Relaxed surfaces of Zr3N4 (R3m)

Miller indices refer to the conventional cell with roughly a = 3.5 Å, c = 26.0 Å. A slab's termination, or an adsorbate's site, needn't be the most stable one. Unless it was free, the lattice is the bulk crystal's, which may come from another functional.

A (0001) slab (8 N and 6 Zr atoms), relaxed in PBEsol with the first 6 atoms held:
14
Lattice="3.4414 0 0 -1.7207 2.9803 0 0 0 30.6086" pbc="T T F"
N 0 0 12.226
Zr 0 1.987 13.809
N 1.721 0.993 14.373
N 0 1.987 16.236
Zr 1.721 0.993 16.638
N 1.721 0.993 18.773
N 0 0 7.483
Zr 0 1.987 7.987
N 0 1.987 10.047
Zr 1.721 0.993 11.1
Zr 0 0 19.82
N 0 1.987 20.936
Zr 1.721 0.993 22.561
N 0 0 23.174

A (11-20) slab (24 N and 18 Zr atoms), relaxed in PBEsol with the first 14 atoms held:
42
Lattice="5.9606 0 0 1.9869 8.7361 0 0 0 23.6034" pbc="T T F"
N 1.987 1.149 10.941
Zr 3.974 2.732 10.941
N 5.961 3.295 10.941
N 3.974 5.158 10.941
Zr 5.961 5.56 10.941
N 5.961 7.695 10.941
Zr 1.987 8.703 10.941
N 4.967 1.149 12.662
Zr 0.993 2.732 12.662
N 2.98 3.295 12.662
N 6.954 5.158 12.662
Zr 2.98 5.56 12.662
N 2.98 7.695 12.662
Zr 4.967 8.703 12.662
N 5.836 3.197 7.279
Zr 5.819 5.332 7.318
N 3.845 5.049 7.399
N 6.261 7.577 7.603
Zr 3.8 2.749 7.652
Zr 5.962 0.039 7.793
N 2.079 1.259 7.799
Zr 0.911 2.784 9.11
N 6.8 5.107 9.077
Zr 2.906 5.516 9.125
Zr 4.992 8.608 9.108
N 4.954 1.223 9.177
N 2.952 7.699 9.219
N 2.922 3.38 9.29
N 5.902 3.38 14.314
N 1.973 1.223 14.426
N 5.932 7.699 14.384
Zr 3.891 2.784 14.493
N 3.819 5.107 14.526
Zr 5.886 5.516 14.479
Zr 2.011 8.608 14.495
Zr 2.982 0.039 15.811
N 5.059 1.259 15.804
Zr 0.82 2.749 15.951
N 3.281 7.577 16.001
N 6.826 5.049 16.205
N 2.856 3.197 16.324
Zr 2.838 5.332 16.286

A (10-17) slab (20 N and 15 Zr atoms), relaxed in PBEsol with the first 14 atoms held:
35
Lattice="3.4414 0 0 -1.7207 11.166 0 0 0 26.2649" pbc="T T F"
Zr 1.721 10.828 11.343
N 0 6.02 11.361
Zr 1.721 7.428 11.511
N 0 8.971 11.552
N 1.721 0.722 11.77
N 1.721 3.417 12.164
Zr 0 4.35 12.691
Zr 1.721 1.518 13.675
N 1.721 7.877 13.693
Zr 0 9.284 13.843
N 1.721 10.827 13.884
N 0 2.578 14.101
N 0 5.273 14.495
Zr 1.721 6.206 15.022
N 0 10.299 7.466
Zr 0 0.091 7.989
Zr 0 8.846 9.084
N 1.721 4.348 9.271
N 1.721 7.269 9.264
Zr 0 5.554 9.387
N 0 1.562 9.5
N 1.721 9.968 9.487
Zr 1.721 2.48 10.245
Zr 0 3.373 16.034
N 0 9.546 16.028
N 1.721 1.437 16.126
Zr 1.721 10.92 16.216
N 1.721 4.482 16.382
N 1.721 7.151 16.888
Zr 0 7.939 17.627
N 0 0.264 18.198
Zr 1.721 1.612 18.177
N 0 3.173 18.259
Zr 1.721 5.17 18.296
N 0 6.26 18.859

A (1 0 -1 10) slab (24 N and 18 Zr atoms), relaxed in PBEsol with the first 14 atoms held:
42
Lattice="3.4414 0 0 0 13.2292 0 0 0 25.7056" pbc="T T F"
Zr 0 12.049 11.436
N 1.721 2.66 11.582
N 1.721 13.167 11.669
Zr 0 3.672 11.936
N 1.721 10.258 11.969
Zr 0 8.731 12.201
N 1.721 7.32 12.301
Zr 1.721 1.058 13.404
N 0 2.176 13.637
N 0 4.898 13.55
Zr 1.721 5.91 13.905
N 0 12.496 13.937
Zr 1.721 10.969 14.169
N 0 9.558 14.269
N 1.721 8.589 7.51
N 1.721 11.332 7.558
Zr 0 7.501 7.788
Zr 0 12.182 8.04
N 1.721 5.9 8.179
Zr 0 4.33 8.522
N 1.721 3.094 8.583
Zr 1.721 9.816 9.185
N 0 0.452 9.457
N 0 10.908 9.65
N 0 8.026 9.844
Zr 1.721 1.459 9.885
Zr 1.721 6.497 10.318
N 0 5.154 10.417
Zr 0 3.213 15.52
N 1.721 7.307 15.586
N 1.721 4.423 15.69
N 1.721 1.35 15.838
Zr 0 13.056 15.967
N 1.721 11.737 16.064
Zr 0 8.404 16.257
Zr 1.721 5.874 17.182
N 0 2.803 17.731
N 0 6.784 17.7
N 0 9.978 17.695
Zr 1.721 1.637 17.889
Zr 1.721 11.206 17.963
N 0 13.011 18.093
